Relaxed structures: Pnma BaH2(001) on Pm-3m BaSnO3(100)

3 cells of BaH2(001) on 5 of BaSnO3(100), with [010] along [010]; the film is strained by +1.9% and −0.1% in the plane and −0.5% along its normal. The learned potential PET-MAD placed the film on the substrate, for up to three pairs of terminations. DFT then relaxed up to 6 Å on each side of the interface, with the rest of the substrate held and the rest of the film rigid, and the same atoms of each slab alone.

The interface (55 Ba, 60 H, 75 O and 25 Sn atoms), relaxed in r2SCAN+rVV10:
215
Lattice="4.1233 0 0 0 20.6164 0 0 0 51.84" pbc="T T F"
O 2.059 2.06 6.756
O 2.059 6.183 6.756
O 2.059 10.307 6.756
O 2.059 14.43 6.756
O 2.059 18.553 6.756
Ba 0.001 -0.001 6.88
Ba 0.001 4.122 6.88
Ba 0.001 8.245 6.88
Ba 0.001 12.369 6.88
Ba 0.001 16.492 6.88
O 2.062 -0.002 8.816
O 0 2.06 8.816
Sn 2.061 2.059 8.795
O 2.062 4.122 8.816
O 0 6.183 8.816
Sn 2.061 6.183 8.795
O 2.062 8.245 8.816
O 0 10.307 8.816
Sn 2.061 10.306 8.795
O 2.062 12.368 8.816
O 0 14.43 8.816
Sn 2.061 14.429 8.795
O 2.062 16.491 8.816
O 0 18.553 8.816
Sn 2.061 18.552 8.795
O 2.061 2.062 10.865
Ba 4.121 4.12 10.894
O 2.061 6.185 10.865
Ba 4.121 8.244 10.894
O 2.061 10.309 10.865
Ba 4.121 12.367 10.894
O 2.061 14.432 10.865
Ba 4.121 16.49 10.894
O 2.061 18.555 10.865
Ba 4.121 20.614 10.894
O 2.062 0 12.929
O 0 2.062 12.929
Sn 2.062 2.062 12.929
O 2.062 4.123 12.929
O 0 6.185 12.929
Sn 2.062 6.185 12.929
O 2.062 8.246 12.929
O 0 10.308 12.929
Sn 2.062 10.308 12.929
O 2.062 12.37 12.929
O 0 14.431 12.929
Sn 2.062 14.431 12.929
O 2.062 16.493 12.929
O 0 18.555 12.929
Sn 2.062 18.555 12.929
Ba 0 0 14.99
O 2.062 2.062 14.99
Ba 0 4.123 14.99
O 2.062 6.185 14.99
Ba 0 8.246 14.99
O 2.062 10.308 14.99
Ba 0 12.37 14.99
O 2.062 14.431 14.99
Ba 0 16.493 14.99
O 2.062 18.555 14.99
O 2.062 0 17.052
O 0 2.062 17.052
Sn 2.062 2.062 17.052
O 2.062 4.123 17.052
O 0 6.185 17.052
Sn 2.062 6.185 17.052
O 2.062 8.246 17.052
O 0 10.308 17.052
Sn 2.062 10.308 17.052
O 2.062 12.37 17.052
O 0 14.431 17.052
Sn 2.062 14.431 17.052
O 2.062 16.493 17.052
O 0 18.555 17.052
Sn 2.062 18.555 17.052
Ba 0 0 19.113
O 2.062 2.062 19.113
Ba 0 4.123 19.113
O 2.062 6.185 19.113
Ba 0 8.246 19.113
O 2.062 10.308 19.113
Ba 0 12.37 19.113
O 2.062 14.431 19.113
Ba 0 16.493 19.113
O 2.062 18.555 19.113
O 0 14.431 21.144
Sn 2.062 14.439 21.147
O 2.062 16.506 21.128
O 0 2.049 21.154
Sn 2.062 2.06 21.152
O 2.062 4.13 21.171
O 0 6.179 21.198
Sn 2.062 6.185 21.195
O 2.062 8.235 21.204
O 0 10.301 21.167
Sn 2.062 10.302 21.182
O 2.062 12.372 21.185
Sn 2.062 18.548 21.179
O 0 18.568 21.185
O 2.062 20.604 21.202
O 2.062 2.119 23.18
O 2.062 10.284 23.24
Ba 0 12.36 23.221
O 2.062 14.566 23.173
Ba 0 16.518 23.222
Ba 0 20.553 23.238
Ba 0 4.141 23.251
O 2.062 6.13 23.3
Ba 0 8.259 23.305
O 2.062 18.463 23.279
O 2.062 12.451 25.081
O 2.062 20.605 25.122
Sn 2.062 1.963 25.168
O 0 10.278 25.208
Sn 2.062 14.417 25.172
O 0 14.561 25.198
O 0 2.092 25.254
O 0 6.09 25.289
Sn 2.062 10.421 25.305
O 0 18.402 25.272
Sn 2.062 6.2 25.369
O 2.062 8.278 25.443
Sn 2.062 18.578 25.364
O 2.062 3.949 25.547
O 2.062 16.393 25.623
H 2.062 6.08 27.149
H 2.062 10.486 27.107
H 2.062 18.574 27.175
Ba 0.001 3.91 27.424
Ba 0.001 16.499 27.449
Ba 0.001 8.696 27.477
H 0.004 13.865 27.961
H 0.004 1.058 28.153
H 0.001 6.316 28.402
H 2.063 3.513 28.963
H 2.063 15.759 28.954
H 2.063 8.635 29.055
Ba 2.065 13.11 29.341
Ba 2.065 20.412 29.325
H 0.002 18.303 29.654
H 0.002 11.062 29.792
Ba 2.063 6.181 29.88
H 0.001 4.564 30.576
H 0.002 0.899 31.034
H 0.002 14.661 31.012
H 0.002 7.797 31.12
Ba 2.064 9.752 31.488
Ba 2.064 16.662 31.453
Ba 2.063 2.956 31.601
H 2.063 19.329 31.749
H 2.063 12.386 31.824
H 2.063 5.421 32.193
H 0.003 3.546 32.995
H 0.003 10.418 32.995
H 0.003 17.291 32.995
Ba 0.001 6.156 33.333
Ba 0.001 13.028 33.333
Ba 0.001 19.9 33.333
H 2.065 1.3 33.851
H 2.065 8.173 33.851
H 2.065 15.045 33.851
H 2.065 4.737 34.931
H 2.065 11.609 34.931
H 2.065 18.481 34.931
Ba 0.002 2.72 35.449
Ba 0.002 9.592 35.449
Ba 0.002 16.464 35.449
H 0.002 0.109 35.788
H 0.002 6.981 35.788
H 0.002 13.854 35.788
H 2.063 2.048 36.886
H 2.063 8.92 36.886
H 2.063 15.792 36.886
Ba 2.065 6.31 37.225
Ba 2.065 13.182 37.225
Ba 2.065 20.054 37.225
H 0 4.294 37.745
H 0 11.166 37.745
H 0 18.038 37.745
H 0 0.857 38.827
H 0 7.729 38.827
H 0 14.601 38.827
Ba 2.064 2.874 39.347
Ba 2.064 9.746 39.347
Ba 2.064 16.618 39.347
H 2.063 5.485 39.685
H 2.063 12.357 39.685
H 2.063 19.229 39.685
H 0.003 3.533 40.766
H 0.003 10.405 40.766
H 0.003 17.277 40.766
Ba 0.003 6.151 41.095
Ba 0.003 13.023 41.095
Ba 0.003 19.896 41.095
H 2.064 1.281 41.613
H 2.064 8.153 41.613
H 2.064 15.025 41.613
H 2.062 4.762 42.658
H 2.062 11.634 42.658
H 2.062 18.506 42.658
Ba 0.004 2.739 43.266
Ba 0.004 9.611 43.266
Ba 0.004 16.483 43.266
H 0.004 0.139 43.545
H 0.004 7.011 43.545
H 0.004 13.883 43.545
H 2.065 1.92 44.706
H 2.065 8.792 44.706
H 2.065 15.664 44.706
Ba 2.069 6.223 44.891
Ba 2.069 13.095 44.891
Ba 2.069 19.967 44.891
H 0.006 4.725 45.128
H 0.006 11.598 45.128
H 0.006 18.47 45.128

The strained slab of Pnma BaH2(001) alone (30 Ba and 60 H atoms), relaxed in r2SCAN+rVV10:
90
Lattice="4.1233 0 0 0 20.6164 0 0 0 30.72" pbc="T T F"
H 2.068 4.296 6.546
H 2.068 11.168 6.545
H 2.066 18.04 6.545
Ba 0.006 2.783 6.83
Ba 0.006 9.655 6.83
Ba 0.005 16.526 6.83
H 0.005 0.197 6.928
H 0.005 7.069 6.928
H 0.004 13.94 6.928
H 2.068 1.998 8.143
H 2.067 8.871 8.143
H 2.066 15.743 8.143
Ba 2.067 6.257 8.402
Ba 2.065 13.129 8.401
Ba 2.067 20.001 8.401
H 0.003 4.244 9.041
H 0.003 11.116 9.041
H 0.003 17.988 9.041
H 0.003 0.855 10.031
H 0.003 7.728 10.031
H 0.003 14.599 10.031
Ba 2.065 2.845 10.592
Ba 2.065 9.717 10.592
Ba 2.065 16.589 10.592
H 2.064 5.481 10.896
H 2.064 12.353 10.896
H 2.064 19.226 10.896
H 0.003 3.516 12.002
H 0.003 10.389 12.002
H 0.003 17.261 12.002
Ba 0.002 6.126 12.34
Ba 0.002 12.998 12.34
Ba 0.002 19.87 12.34
H 2.066 1.271 12.858
H 2.066 8.143 12.858
H 2.066 15.015 12.858
H 2.066 4.707 13.938
H 2.066 11.579 13.938
H 2.066 18.451 13.938
Ba 0.002 2.69 14.457
Ba 0.002 9.562 14.457
Ba 0.002 16.434 14.457
H 0.003 0.08 14.796
H 0.003 6.952 14.796
H 0.003 13.824 14.796
H 2.064 2.018 15.894
H 2.064 8.89 15.894
H 2.064 15.762 15.894
Ba 2.065 6.28 16.233
Ba 2.065 13.152 16.233
Ba 2.065 20.024 16.233
H 0.001 4.264 16.753
H 0.001 11.136 16.753
H 0.001 18.008 16.753
H 0.001 0.827 17.835
H 0.001 7.699 17.835
H 0.001 14.572 17.835
Ba 2.065 2.844 18.355
Ba 2.065 9.716 18.355
Ba 2.065 16.588 18.355
H 2.064 5.455 18.693
H 2.064 12.327 18.693
H 2.064 19.199 18.693
H 0.003 3.503 19.773
H 0.003 10.375 19.773
H 0.003 17.247 19.773
Ba 0.003 6.122 20.103
Ba 0.003 12.994 20.103
Ba 0.003 19.866 20.103
H 2.064 1.251 20.62
H 2.064 8.123 20.62
H 2.064 14.995 20.62
H 2.062 4.732 21.665
H 2.062 11.604 21.665
H 2.062 18.476 21.665
Ba 0.005 2.709 22.273
Ba 0.005 9.581 22.273
Ba 0.005 16.453 22.273
H 0.005 0.109 22.552
H 0.005 6.981 22.552
H 0.005 13.853 22.552
H 2.066 1.89 23.714
H 2.066 8.762 23.714
H 2.066 15.634 23.714
Ba 2.07 6.193 23.899
Ba 2.07 13.065 23.899
Ba 2.07 19.937 23.899
H 0.007 4.696 24.136
H 0.007 11.568 24.136
H 0.007 18.44 24.136

The interface (55 Ba, 60 H, 75 O and 25 Sn atoms), relaxed in r2SCAN+rVV10:
215
Lattice="4.1233 0 0 0 20.6164 0 0 0 51.84" pbc="T T F"
O 2.064 -0.002 6.691
Sn 2.06 2.06 6.709
O 4.122 2.059 6.691
O 2.064 4.122 6.691
Sn 2.06 6.184 6.709
O 4.122 6.182 6.691
O 2.064 8.245 6.691
Sn 2.06 10.307 6.709
O 4.122 10.306 6.691
O 2.064 12.368 6.691
Sn 2.06 14.43 6.709
O 4.122 14.429 6.691
O 2.064 16.491 6.691
Sn 2.06 18.553 6.709
O 4.122 18.552 6.691
O 2.062 2.061 8.735
Ba 4.122 4.12 8.682
O 2.062 6.184 8.735
Ba 4.122 8.243 8.682
O 2.062 10.307 8.735
Ba 4.122 12.366 8.682
O 2.062 14.43 8.735
Ba 4.122 16.49 8.682
O 2.062 18.554 8.735
Ba 4.122 20.613 8.682
O 2.064 -0.002 10.792
O 0.001 2.061 10.791
Sn 2.062 2.06 10.797
O 2.064 4.122 10.792
O 0.001 6.184 10.791
Sn 2.062 6.183 10.797
O 2.064 8.245 10.792
O 0.001 10.308 10.791
Sn 2.062 10.306 10.797
O 2.064 12.368 10.792
O 0.001 14.431 10.791
Sn 2.062 14.43 10.797
O 2.064 16.491 10.792
O 0.001 18.554 10.791
Sn 2.062 18.553 10.797
Ba 0 0 12.852
O 2.062 2.062 12.852
Ba 0 4.123 12.852
O 2.062 6.185 12.852
Ba 0 8.246 12.852
O 2.062 10.308 12.852
Ba 0 12.37 12.852
O 2.062 14.431 12.852
Ba 0 16.493 12.852
O 2.062 18.555 12.852
O 2.062 0 14.914
O 0 2.062 14.914
Sn 2.062 2.062 14.914
O 2.062 4.123 14.914
O 0 6.185 14.914
Sn 2.062 6.185 14.914
O 2.062 8.246 14.914
O 0 10.308 14.914
Sn 2.062 10.308 14.914
O 2.062 12.37 14.914
O 0 14.431 14.914
Sn 2.062 14.431 14.914
O 2.062 16.493 14.914
O 0 18.555 14.914
Sn 2.062 18.555 14.914
Ba 0 0 16.975
O 2.062 2.062 16.975
Ba 0 4.123 16.975
O 2.062 6.185 16.975
Ba 0 8.246 16.975
O 2.062 10.308 16.975
Ba 0 12.37 16.975
O 2.062 14.431 16.975
Ba 0 16.493 16.975
O 2.062 18.555 16.975
O 2.062 0 19.037
O 0 2.062 19.037
Sn 2.062 2.062 19.037
O 2.062 4.123 19.037
O 0 6.185 19.037
Sn 2.062 6.185 19.037
O 2.062 8.246 19.037
O 0 10.308 19.037
Sn 2.062 10.308 19.037
O 2.062 12.37 19.037
O 0 14.431 19.037
Sn 2.062 14.431 19.037
O 2.062 16.493 19.037
O 0 18.555 19.037
Sn 2.062 18.555 19.037
O 2.062 2.058 21.062
Ba 0.001 4.152 21.071
O 2.063 6.238 21.128
Ba 0.001 8.247 21.121
O 2.062 10.242 21.12
Ba 0.001 12.345 21.058
O 2.062 14.468 21.067
Ba 0.001 16.525 21.081
O 2.062 18.535 21.11
Ba 0 20.582 21.068
O 2.063 12.369 23.02
O 0 2.077 23.053
Sn 2.062 2.051 23.086
O 2.063 4.13 23.094
O 0.001 14.467 23.069
Sn 2.063 14.45 23.096
O 2.062 20.595 23.1
O 0.002 6.188 23.225
Sn 2.063 6.18 23.236
O 0.002 10.296 23.191
Sn 2.063 10.314 23.226
O 2.063 16.507 23.2
O 0.001 18.541 23.212
Sn 2.062 18.546 23.225
O 2.063 8.249 23.355
Ba 0.004 12.511 24.943
Ba 0.003 0.106 25.046
Ba 0.001 3.955 25.042
O 2.061 2.058 25.089
O 2.063 14.369 25.104
Ba 4.122 16.335 25.187
O 2.066 6.026 25.299
Ba 0.002 8.233 25.287
O 2.064 10.524 25.295
O 2.063 18.603 25.305
H 0.022 6.92 27.642
H 0.021 13.154 27.602
H 2.103 16.147 27.721
H 0.028 20.46 27.714
Ba 2.082 11.505 27.809
Ba 2.085 5.499 27.859
Ba 2.089 18.787 27.877
H 2.105 2.825 27.978
H 2.091 8.812 27.954
H 0.031 17.867 29.114
H 0.028 4.533 29.181
H 0.024 10.938 29.185
Ba 0.035 15.266 29.399
Ba 0.037 1.864 29.467
Ba 0.028 8.453 29.685
H 2.091 13.332 30.055
H 2.093 20.375 30.151
H 2.091 6.684 30.331
H 2.094 16.804 30.997
H 2.094 3.147 31.14
H 2.091 9.99 31.069
Ba 0.031 11.968 31.616
Ba 0.032 18.878 31.584
Ba 0.032 5.105 31.701
H 0.032 0.915 31.933
H 0.031 14.589 31.917
H 0.031 7.702 32.084
H 2.094 5.752 33.064
H 2.094 12.624 33.064
H 2.094 19.497 33.064
Ba 2.092 1.49 33.402
Ba 2.092 8.362 33.402
Ba 2.092 15.234 33.402
H 0.034 3.506 33.92
H 0.034 10.379 33.92
H 0.034 17.251 33.92
H 0.033 0.07 35
H 0.033 6.943 35
H 0.033 13.815 35
Ba 2.093 4.926 35.518
Ba 2.093 11.798 35.518
Ba 2.093 18.67 35.518
H 2.094 2.315 35.857
H 2.094 9.187 35.857
H 2.094 16.059 35.857
H 0.031 4.253 36.956
H 0.031 11.126 36.956
H 0.031 17.998 36.956
Ba 0.033 1.644 37.295
Ba 0.033 8.516 37.295
Ba 0.033 15.388 37.295
H 2.092 6.5 37.814
H 2.092 13.372 37.814
H 2.092 20.244 37.814
H 2.092 3.063 38.896
H 2.092 9.935 38.896
H 2.092 16.807 38.896
Ba 0.032 5.08 39.416
Ba 0.032 11.952 39.416
Ba 0.032 18.824 39.416
H 0.031 0.818 39.754
H 0.031 7.691 39.754
H 0.031 14.563 39.754
H 2.094 5.739 40.835
H 2.094 12.611 40.835
H 2.094 19.483 40.835
Ba 2.094 1.485 41.164
Ba 2.094 8.357 41.164
Ba 2.094 15.229 41.164
H 0.032 3.487 41.682
H 0.032 10.359 41.682
H 0.032 17.231 41.682
H 0.03 0.096 42.727
H 0.03 6.968 42.727
H 0.03 13.84 42.727
Ba 2.096 4.944 43.335
Ba 2.096 11.816 43.335
Ba 2.096 18.689 43.335
H 2.096 2.345 43.614
H 2.096 9.217 43.614
H 2.096 16.089 43.614
H 0.033 4.125 44.776
H 0.033 10.998 44.776
H 0.033 17.87 44.776
Ba 0.038 1.557 44.961
Ba 0.038 8.429 44.961
Ba 0.038 15.301 44.961
H 2.098 0.059 45.197
H 2.098 6.931 45.197
H 2.098 13.803 45.197
